Relaxed surfaces of KRu4O8 (I4/m)

Miller indices refer to the conventional cell with roughly a = 9.9 Å, c = 3.1 Å. A slab's termination, or an adsorbate's site, needn't be the most stable one. Unless it was free, the lattice is the bulk crystal's, which may come from another functional.

A (100) slab (6 K, 48 O and 24 Ru atoms, net moment 11.6 μB), relaxed in r2SCAN:
78
Lattice="6.3133 0 0 0 9.8683 0 0 0 30.3625" pbc="T T F"
K 4.735 9.72 8.141
O 1.579 6.403 8.342
O 4.735 6.438 8.34
O 3.174 1.92 9.13
O 6.296 1.92 9.13
O 0.001 4.394 9.42
O 3.157 4.394 9.42
Ru 0.005 6.362 9.449
Ru 3.152 6.362 9.449
Ru 1.579 3.18 9.536
Ru 4.736 3.191 9.573
O 3.163 8.357 9.802
O 6.307 8.357 9.802
O 4.735 6.443 10.837
O 1.579 6.453 10.832
O 1.578 0.546 11.09
O 4.735 0.531 11.082
Ru 1.578 8.481 11.066
Ru 4.735 8.453 11.099
Ru 0 1.783 11.169
Ru 3.156 1.783 11.169
O 1.578 3.107 11.444
O 4.735 3.102 11.476
O 0.009 8.371 12.293
O 3.148 8.371 12.292
K 0.002 5.011 12.822
K 3.155 5.011 12.822
O 0.002 1.586 13.127
O 3.154 1.586 13.127
O 1.578 6.909 14.186
O 4.735 6.91 14.182
Ru 0.001 8.219 14.191
Ru 3.156 8.22 14.189
Ru 1.578 1.469 14.349
Ru 4.735 1.471 14.349
O 1.578 9.43 14.299
O 4.735 9.43 14.296
O 1.578 3.452 14.685
O 4.736 3.452 14.685
O 3.157 1.482 15.677
O 6.313 1.482 15.677
Ru 0 3.464 16.013
Ru 3.157 3.465 16.013
O 0 5.372 16.067
O 3.157 5.373 16.064
Ru 1.579 6.583 16.173
Ru 4.734 6.584 16.171
O 0 7.893 16.18
O 3.157 7.894 16.176
O 1.581 3.348 17.235
O 4.733 3.348 17.235
K 1.58 9.792 17.541
K 4.733 9.791 17.541
O 1.587 6.431 18.07
O 4.726 6.432 18.069
O 0 1.832 18.887
O 3.157 1.827 18.919
Ru 1.579 3.151 19.193
Ru 4.735 3.151 19.193
O 0 4.403 19.281
O 3.157 4.388 19.273
Ru 0 6.35 19.264
Ru 3.157 6.321 19.296
O 3.156 8.349 19.531
O 0 8.359 19.525
O 1.572 6.445 20.56
O 4.741 6.445 20.56
Ru -0.001 1.744 20.79
Ru 3.156 1.754 20.827
O 1.578 0.54 20.943
O 4.734 0.54 20.943
Ru 1.583 8.44 20.914
Ru 4.73 8.44 20.914
O 1.561 3.014 21.232
O 4.752 3.014 21.232
O 0 8.364 22.023
O 3.156 8.399 22.02
K 0 5.083 22.221

A (100) slab (3 K, 24 O and 12 Ru atoms, net moment 3.7 μB), relaxed in r2SCAN with the first 15 atoms held:
39
Lattice="3.1567 0 0 0 9.8683 0 0 0 29.9112" pbc="T T F"
O 0 8.296 12.263
K 0 4.934 12.714
O 0 1.572 13.165
O 1.578 6.891 14.192
Ru 0 8.201 14.174
O 1.578 9.417 14.286
Ru 1.578 1.459 14.381
O 1.578 3.456 14.671
O 0 1.478 15.692
Ru 0 3.475 15.981
O 0 5.385 16.076
Ru 1.578 6.601 16.189
O 0 7.912 16.171
O 1.578 3.362 17.197
K 1.578 0 17.648
O 1.578 6.445 8.276
K 1.578 9.751 8.282
O 0 1.853 9.098
O 0 4.373 9.391
Ru 0 6.331 9.394
Ru 1.578 3.159 9.516
O 0 8.346 9.755
O 1.578 6.389 10.772
O 1.578 0.469 11.099
Ru 1.578 8.389 11.081
Ru 0 1.725 11.192
O 1.578 3.041 11.432
O 1.578 6.529 18.091
O 0 1.922 19.055
Ru 1.578 3.293 19.123
O 0 4.502 19.208
Ru 0 6.417 19.322
O 0 8.415 19.645
O 1.578 6.464 20.576
Ru 0 1.658 20.958
Ru 1.578 8.384 21.046
O 1.578 0.465 21.12
O 1.578 2.904 21.083
O 0 8.308 22.131

A (110) slab (4 K, 32 O and 16 Ru atoms, net moment 1 μB), relaxed in r2SCAN:
52
Lattice="6.3133 0 0 1.5783 6.978 0 0 0 29.5159" pbc="T T F"
O 1.567 4.436 8.111
O 4.748 4.418 8.102
K 6.304 6.729 8.116
Ru 3.156 3.784 9.044
Ru 6.317 3.719 9.067
O 4.716 2.666 9.749
O 1.599 2.696 9.772
O 3.165 0.355 10.225
O 6.306 0.364 10.219
O 3.159 4.961 10.502
O 6.311 4.957 10.48
Ru 1.581 1.303 11.085
Ru 4.734 1.305 11.109
Ru 1.581 5.725 11.433
Ru 4.733 5.722 11.435
O 3.153 2.09 12.041
O 6.318 2.095 12.035
O 3.156 6.684 12.34
O 6.314 6.684 12.35
O 1.578 4.298 12.706
O 4.735 4.295 12.706
Ru 3.156 3.354 13.477
Ru 6.315 3.356 13.478
O 1.577 2.432 14.412
O 4.736 2.431 14.411
K 3.157 0.002 14.759
K 1.578 6.976 14.757
O 3.158 4.546 15.103
O 6.312 4.547 15.105
Ru 1.579 3.624 16.039
Ru 4.734 3.622 16.038
O 3.157 2.68 16.81
O 6.313 2.683 16.81
O 1.579 0.294 17.176
O 4.734 0.294 17.166
O 1.582 4.888 17.475
O 4.73 4.883 17.481
Ru 3.154 1.253 18.083
Ru 6.316 1.256 18.081
Ru 3.154 5.675 18.431
Ru 6.315 5.673 18.407
O 1.576 2.017 19.014
O 4.737 2.021 19.036
O 1.57 6.623 19.291
O 4.743 6.614 19.297
O 3.136 4.282 19.744
O 6.332 4.312 19.767
Ru 4.731 3.258 20.449
Ru 1.579 3.194 20.472
K 4.744 0.249 21.4
O 3.168 2.542 21.405
O 6.301 2.56 21.414

A (301) slab (5 K, 40 O and 20 Ru atoms, net moment 2.1 μB), relaxed in r2SCAN:
65
Lattice="8.4328 0 0 2.6587 8.0027 0 0 0 26.6914" pbc="T T F"
O 9.751 4.599 7.729
K 2.834 1.993 8.412
O 6.619 7.154 8.515
Ru 8.335 3.907 8.608
O 3.762 7.029 8.642
O 5.36 1.594 8.822
O 9.414 7.201 8.779
O 6.517 4.39 8.92
Ru 5.258 5.903 8.878
Ru 2.205 5.854 8.958
O 8.256 2.143 9.094
O 3.726 4.497 9.054
Ru 7.935 7.885 9.652
Ru 6.499 2.65 10.005
O 5.134 5.738 10.821
O 3.758 0.325 10.95
O 2.273 5.957 10.924
O 7.864 6.277 10.897
Ru 9.073 4.754 10.975
K 0.944 0.694 11.07
O 6.366 0.954 11.096
O 4.858 2.971 11.133
Ru 3.658 4.457 11.08
O 2.021 3.286 11.303
O 7.571 3.539 11.38
Ru 6.296 6.61 12.062
Ru 4.771 1.406 12.314
O 3.462 4.437 13.076
O 9.046 4.702 13.085
Ru 7.383 3.52 13.338
O 6.193 5.026 13.284
O 4.67 7.05 13.272
K 10.205 7.363 13.346
O 3.126 1.698 13.407
Ru 1.936 3.204 13.354
O 7.308 7.677 13.42
O 8.706 2.022 13.606
O 5.857 2.287 13.615
Ru 4.548 5.318 14.378
Ru 3.023 0.114 14.63
O 1.748 3.185 15.311
O 7.298 3.438 15.388
Ru 5.662 2.266 15.611
O 4.461 3.753 15.558
O 2.953 5.77 15.596
K 8.375 6.03 15.621
Ru 8.678 1.97 15.717
O 5.561 6.399 15.742
O 1.455 0.447 15.794
O 7.046 0.766 15.767
O 4.185 0.986 15.87
Ru 2.82 4.074 16.687
Ru 4.043 6.841 17.039
O 5.593 2.227 17.637
O 9.496 4.581 17.597
Ru 7.114 0.869 17.733
Ru 4.061 0.821 17.813
O 2.802 2.334 17.771
O 3.959 5.13 17.869
O 2.564 7.525 17.913
O 8.216 7.697 18.05
Ru 0.984 2.817 18.084
O 5.358 7.573 18.176
K 6.485 4.731 18.279
O 8.001 2.125 18.962

A (130) slab (4 K, 32 O and 16 Ru atoms, net moment 5.4 μB), relaxed in r2SCAN:
52
Lattice="3.1567 0 0 1.5783 15.6032 0 0 0 28.1806" pbc="T T F"
O 1.578 15.581 7.905
O 1.578 2.306 8.667
O 3.157 7.051 8.763
Ru 1.578 0.307 8.945
Ru 1.578 5.949 9.213
O 3.157 4.674 9.304
O 3.157 14.03 9.541
K 1.578 9.256 9.741
Ru 3.157 2.815 9.813
O 3.157 11.554 10.007
Ru 1.578 12.916 10.01
O 3.157 0.835 10.247
O 1.578 3.104 11.031
O 1.578 6.383 11.031
O 3.157 8.617 11.853
O 1.578 13.424 11.851
Ru 3.157 12.089 12.006
Ru 3.157 6.644 12.218
O 1.578 10.894 12.342
K 1.578 0.103 12.515
O 3.157 4.782 12.66
Ru 1.578 3.582 12.88
Ru 1.578 9.115 13.077
O 3.157 2.344 13.303
O 1.578 7.098 13.451
O 3.157 12.456 13.923
O 3.157 9.388 14.258
O 1.578 14.747 14.73
O 1.578 3.897 14.877
Ru 1.578 12.73 15.104
Ru 3.157 2.66 15.3
O 1.578 1.46 15.521
K 3.157 6.138 15.666
O 1.578 10.951 15.838
Ru 3.157 15.201 15.962
Ru 3.157 9.755 16.175
O 1.578 8.42 16.329
O 3.157 13.228 16.328
O 3.157 3.137 17.149
O 1.578 15.461 17.149
O 1.578 5.406 17.934
Ru 1.578 8.928 18.17
O 3.157 10.291 18.173
Ru 1.578 3.426 18.367
K 1.578 12.588 18.439
O 3.157 7.815 18.64
O 1.578 1.567 18.877
Ru 3.157 0.293 18.968
Ru 3.157 5.934 19.236
O 3.157 14.794 19.417
O 3.157 3.936 19.514
O 1.578 6.263 20.275
